Relaxed surfaces of BaB4O7 (Pnma)

Miller indices refer to the conventional cell with roughly a = 9.0 Å, b = 11.0 Å, c = 4.3 Å. A slab's termination, or an adsorbate's site, needn't be the most stable one. Unless it was free, the lattice is the bulk crystal's, which may come from another functional.

A (101) slab (48 B, 12 Ba and 84 O atoms), relaxed in r2SCAN:
144
Lattice="9.9893 0 0 0 10.9967 0 0 0 26.96" pbc="T T F"
O 7.665 2.749 8.082
O 3.297 6.601 8.086
O 3.297 9.894 8.086
O 1.015 6.076 8.174
O 1.015 10.419 8.174
B 2.324 5.664 8.272
Ba 7.219 8.248 8.271
B 2.324 10.831 8.272
O 9.221 1.007 8.489
O 9.221 4.491 8.489
O 2.564 1.108 8.734
B 8.001 1.524 8.681
B 8.001 3.974 8.681
O 2.564 4.39 8.734
O 5.493 5.945 8.916
O 5.493 10.55 8.916
O 4.82 8.248 9
B 0.01 5.568 9.092
B 4.346 6.839 9.087
B 4.346 9.656 9.087
B 0.01 10.927 9.092
Ba 4.812 2.749 9.259
O 9.241 6.702 9.542
O 9.241 9.793 9.542
O 7.095 1.102 9.624
O 7.095 4.396 9.624
Ba 1.575 8.248 9.802
B 6.328 5.58 10.02
B 6.328 10.915 10.02
B 2.033 1.42 10.061
B 2.033 4.078 10.061
O 1.546 2.749 10.211
O 0.778 0.497 10.337
O 0.778 5.002 10.337
O 3.763 6.637 10.451
O 7.084 6.695 10.523
O 7.084 9.8 10.523
O 3.763 9.858 10.451
B 8.5 6.905 10.777
B 8.5 9.59 10.777
O 3.113 1.168 11.015
O 3.113 4.331 11.015
O 5.402 0.421 11.229
Ba 9.041 2.749 11.207
O 5.402 5.078 11.229
B 3.912 0.01 11.259
B 3.912 5.488 11.259
O 8.717 8.248 11.278
O 5.735 2.749 11.807
B 0.524 5.504 11.781
O 9.031 5.922 11.846
O 9.031 10.573 11.846
B 0.524 10.991 11.781
O 1.339 6.652 12.02
Ba 5.466 8.248 12.015
O 1.339 9.843 12.02
B 5.939 1.382 12.307
B 5.939 4.116 12.307
O 0.661 1.131 12.623
O 7.351 1.149 12.565
O 7.351 4.35 12.565
O 0.661 4.367 12.623
O 3.593 5.934 12.751
O 3.593 10.561 12.751
O 2.895 8.248 12.898
B 8.075 0.005 13.029
B 8.075 5.494 13.029
B 2.388 6.876 12.984
B 2.388 9.619 12.984
Ba 2.904 2.749 13.172
O 7.387 6.66 13.437
O 7.387 9.835 13.437
O 5.167 1.162 13.523
O 5.167 4.336 13.523
Ba 9.65 8.248 13.788
B 4.479 5.503 13.931
B 4.479 10.992 13.931
B 0.177 1.378 13.976
B 0.177 4.121 13.976
O 9.66 2.749 14.062
O 8.961 0.435 14.209
O 8.961 5.063 14.209
O 1.904 6.629 14.337
O 1.904 9.866 14.337
O 5.203 6.647 14.395
O 5.203 9.848 14.395
B 6.615 6.881 14.653
B 6.615 9.615 14.653
O 1.226 1.154 14.94
Ba 7.088 2.749 14.945
O 1.226 4.345 14.94
O 3.523 0.424 15.114
O 3.523 5.074 15.114
B 2.041 0.006 15.179
B 2.041 5.492 15.179
O 6.819 8.248 15.153
O 3.837 2.749 15.682
B 8.642 5.508 15.701
O 7.152 5.919 15.731
O 7.152 10.576 15.731
B 8.642 10.987 15.701
Ba 3.513 8.248 15.753
O 9.441 6.666 15.945
O 9.441 9.829 15.945
B 4.054 1.406 16.183
B 4.054 4.092 16.183
O 5.47 1.197 16.437
O 5.47 4.301 16.437
O 8.791 1.138 16.509
O 8.791 4.36 16.509
O 1.787 5.995 16.623
O 1.787 10.5 16.623
O 1.019 8.248 16.749
B 6.226 0.082 16.94
B 6.226 5.417 16.94
B 0.532 6.918 16.899
B 0.532 9.577 16.899
Ba 0.989 2.749 17.158
O 5.459 6.601 17.336
O 5.459 9.895 17.336
O 3.313 1.204 17.418
O 3.313 4.294 17.418
Ba 7.742 8.248 17.701
B 2.555 0.07 17.868
B 8.208 1.341 17.873
B 8.208 4.157 17.873
B 2.555 5.429 17.868
O 7.062 0.447 18.044
O 7.734 2.749 17.96
O 7.062 5.051 18.044
O 0.001 6.606 18.226
O 0.001 9.889 18.226
B 4.553 7.022 18.279
B 4.553 9.473 18.279
O 3.333 6.505 18.471
O 3.333 9.99 18.471
B 0.241 0.166 18.688
Ba 5.335 2.749 18.689
B 0.241 5.332 18.688
O 1.55 0.578 18.786
O 1.55 4.92 18.786
O 9.257 1.102 18.874
O 9.257 4.396 18.874
O 4.889 8.248 18.878

A (011) slab (48 B, 12 Ba and 84 O atoms), relaxed in r2SCAN:
144
Lattice="9.0136 0 0 0 11.8097 0 0 0 30.0567" pbc="T T F"
O 4.159 5.615 7.905
O 3.664 3.255 8.023
B 3.31 4.531 8.264
B 5.078 6.015 8.803
O 5.554 7.332 8.837
B 4.222 2.34 8.931
O 2.178 4.903 8.931
O 3.837 1.096 9.143
O 0.542 3.105 9.316
O 3.986 9.054 9.28
O 5.4 2.787 9.598
O 7.392 4.11 9.563
B 5.041 8.291 9.7
B 8.349 3.218 9.93
B 1.556 3.997 9.924
O 5.393 5.249 9.905
B 6.034 3.94 10.079
B 3.14 9.636 10.223
O 2.593 3.229 10.547
O 1.942 9.061 10.472
Ba 1.554 0.789 10.611
Ba 5.727 0.563 11.01
O 8.081 2.397 11.037
O 0.916 4.862 10.953
Ba 2.988 6.475 11.044
O 5.421 8.256 11.011
O 3.534 10.693 10.984
Ba 7.616 6.554 11.105
O 6.205 3.756 11.663
O 7.187 9.64 11.673
B 3.003 3.199 11.91
B 1.376 9.135 11.872
O 3.477 1.866 12.147
O 0.913 7.805 12.122
B 5.947 9.108 12.137
O 0.512 10.239 12.066
B 7.526 3.15 12.162
O 3.878 4.309 12.263
B 0.753 4.538 12.377
B 3.66 10.435 12.468
O 8.369 4.212 12.636
B 8.139 10.271 12.598
B 5.255 4.391 12.689
O 5.037 10.074 12.674
O 1.709 3.39 12.779
O 5.656 5.8 12.841
O 2.669 9.309 12.801
O 7.759 11.69 12.799
O 1.172 5.688 13.177
O 3.272 11.577 13.221
O 0.548 1.374 13.342
O 7.207 2.192 13.297
O 6.238 8.091 13.318
B 3.662 1.158 13.384
B 0.755 7.069 13.371
O 3.886 7.324 13.388
B 8.192 0.993 13.614
B 5.258 6.947 13.672
O 5.053 1.235 13.785
O 8.391 7.124 13.789
B 1.357 2.41 13.909
O 5.453 3.668 13.941
O 8.061 9.554 13.907
B 3.043 8.34 13.954
B 5.892 2.332 14.115
B 7.559 8.248 14.115
O 2.692 1.767 14.422
O 1.731 7.681 14.417
Ba 3.119 4.942 14.929
Ba 1.287 10.866 14.902
O 8.012 0.715 15.038
O 0.894 3.221 14.98
O 3.505 9.149 15.019
Ba 7.626 4.923 15.127
O 5.4 6.644 15.077
Ba 5.794 10.808 15.155
O 6.238 2.184 15.64
O 7.199 8.097 15.635
B 3.052 1.616 15.942
B 1.385 7.532 15.942
O 3.554 0.311 16.15
B 7.549 1.524 16.103
O 0.946 6.196 16.116
B 5.864 7.455 16.148
O 3.884 2.74 16.267
O 0.546 8.629 16.272
B 0.751 2.917 16.385
B 3.685 8.871 16.443
O 1.732 1.774 16.739
O 8.392 2.54 16.669
B 5.262 2.795 16.686
O 5.054 8.49 16.715
B 8.168 8.706 16.672
O 2.7 7.673 16.759
O 7.778 10.097 16.836
O 5.679 4.176 16.88
O 1.149 4.064 17.216
O 7.176 0.555 17.256
O 6.216 6.474 17.277
O 3.252 9.984 17.258
B 0.748 5.474 17.368
O 3.862 5.652 17.421
O 0.53 11.6 17.383
B 3.632 11.403 17.458
B 8.167 11.239 17.588
B 5.26 5.326 17.679
O 8.385 5.555 17.793
B 1.44 0.757 17.92
O 5.42 2.059 17.935
B 3.019 6.714 17.895
O 7.984 7.998 17.91
O 5.019 11.436 17.991
B 7.509 6.665 18.146
B 5.883 0.729 18.185
O 2.68 0.224 18.384
O 1.698 6.108 18.394
O 0.914 1.609 19.045
Ba 3.109 3.31 18.951
Ba 7.494 3.39 19.013
O 3.574 7.467 19.02
Ba 1.22 9.301 19.047
O 5.422 5.003 19.104
O 8.041 10.981 19.073
Ba 6.061 9.075 19.446
O 7.099 6.635 19.51
O 6.449 0.804 19.585
B 7.647 0.229 19.833
B 1.528 5.924 19.978
B 6.063 5.867 20.133
B 3.842 6.646 20.127
O 0.887 4.616 20.152
B 0.534 1.573 20.357
O 2.885 5.754 20.494
O 0.893 7.077 20.459
O 5.048 6.76 20.741
O 8.493 0.811 20.777
O 8.343 8.769 20.913
O 6.685 4.961 21.126
B 8.728 7.525 21.125
O 1.047 2.532 21.22
B 0.571 3.849 21.254
B 7.816 5.333 21.792
O 8.171 6.609 22.034
O 8.665 4.249 22.151

A (001) slab (48 B, 12 Ba and 84 O atoms), relaxed in r2SCAN with the first 48 atoms held:
144
Lattice="9.0136 0 0 0 10.9967 0 0 0 27.6645" pbc="T T F"
O 7.25 0.418 12.206
O 7.25 5.08 12.206
O 5.488 6.663 12.219
O 5.488 9.832 12.219
B 1.422 0.006 12.634
O 0.572 1.149 12.558
B 3.701 1.389 12.567
O 7.811 2.749 12.6
B 3.701 4.109 12.567
O 0.572 4.35 12.558
B 1.422 5.492 12.634
Ba 3.179 8.248 12.669
Ba 7.686 8.248 12.843
B 5.929 0.006 12.878
B 8.208 1.389 12.944
O 3.304 2.749 12.911
B 8.208 4.109 12.944
B 5.929 5.492 12.878
O 5.079 1.149 12.954
O 5.079 4.35 12.954
O 2.743 0.418 13.305
O 2.743 5.08 13.305
O 0.981 6.663 13.293
O 0.981 9.832 13.293
O 8.032 1.164 14.372
O 8.032 4.334 14.372
O 6.27 5.916 14.359
O 6.27 10.579 14.359
O 3.935 6.647 14.711
B 0.805 6.888 14.72
B 0.805 9.607 14.72
O 3.935 9.848 14.711
Ba 1.328 2.749 14.822
B 3.085 5.504 14.787
O 5.71 8.248 14.753
B 3.085 10.991 14.787
Ba 5.834 2.749 14.996
B 7.592 5.504 15.031
B 7.592 10.991 15.031
O 8.442 6.647 15.107
B 5.312 6.888 15.097
O 1.203 8.248 15.064
B 5.312 9.607 15.097
O 8.442 9.848 15.107
O 3.526 1.164 15.446
O 3.526 4.334 15.446
O 1.764 5.916 15.458
O 1.764 10.579 15.458
O 5.408 6.613 7.499
O 5.408 9.882 7.499
B 5.874 0.103 7.788
O 7.229 0.395 7.773
O 7.229 5.103 7.773
B 5.874 5.396 7.788
O 0.492 1.199 8.088
O 4.991 1.229 8.053
B 3.662 1.448 8.133
B 3.662 4.051 8.133
O 0.492 4.299 8.088
O 4.991 4.269 8.053
O 2.743 0.41 8.179
O 2.743 5.089 8.179
Ba 3.515 8.248 8.17
O 3.177 2.749 8.325
O 7.648 2.749 8.266
Ba 7.333 8.248 8.269
B 1.354 0.224 8.355
B 1.354 5.275 8.355
B 8.044 1.378 8.458
B 8.044 4.12 8.458
O 1.056 6.538 8.865
O 1.056 9.957 8.865
O 8.032 1.123 9.979
O 8.032 4.375 9.979
O 6.254 5.916 10.129
O 6.254 10.579 10.129
B 0.758 6.93 10.241
B 0.758 9.565 10.241
Ba 1.112 2.749 10.444
Ba 5.919 2.749 10.421
O 3.931 6.66 10.386
O 5.727 8.248 10.399
O 3.931 9.835 10.386
O 1.239 8.248 10.525
B 7.543 5.538 10.625
B 7.543 10.957 10.625
O 8.461 6.679 10.695
O 8.461 9.816 10.695
B 3.149 5.655 10.807
B 5.416 6.855 10.778
B 5.416 9.64 10.778
B 3.149 10.84 10.807
O 3.539 1.121 11.113
O 3.539 4.378 11.113
O 1.802 5.934 11.166
O 1.802 10.561 11.166
O 7.212 0.436 16.498
O 7.212 5.063 16.498
O 5.474 6.619 16.551
O 5.474 9.876 16.551
B 5.865 0.157 16.857
B 3.598 1.356 16.887
B 3.598 4.142 16.887
B 5.865 5.342 16.857
B 1.471 0.04 17.04
O 0.553 1.181 16.969
O 0.553 4.317 16.969
B 1.471 5.459 17.04
O 7.774 2.749 17.139
Ba 3.095 8.248 17.244
Ba 7.902 8.248 17.221
O 5.083 1.162 17.278
O 3.287 2.749 17.266
O 5.083 4.336 17.278
B 8.255 1.432 17.423
B 8.255 4.066 17.423
O 2.759 0.418 17.535
O 2.759 5.08 17.535
O 0.982 6.621 17.686
O 0.982 9.874 17.686
O 7.957 1.04 18.799
O 7.957 4.458 18.799
B 0.97 6.877 19.207
B 0.97 9.618 19.207
B 7.659 5.722 19.31
O 5.837 8.248 19.339
B 7.659 10.773 19.31
Ba 1.68 2.749 19.396
O 1.365 8.248 19.398
Ba 5.499 2.749 19.495
O 6.27 5.908 19.485
B 5.352 6.946 19.532
B 5.352 9.549 19.532
O 6.27 10.587 19.485
O 4.023 6.727 19.611
O 8.522 6.698 19.577
O 4.023 9.768 19.611
O 8.522 9.797 19.577
B 3.14 5.601 19.877
O 1.785 5.894 19.892
O 1.785 10.602 19.892
B 3.14 10.894 19.877
O 3.606 1.115 20.166
O 3.606 4.384 20.166
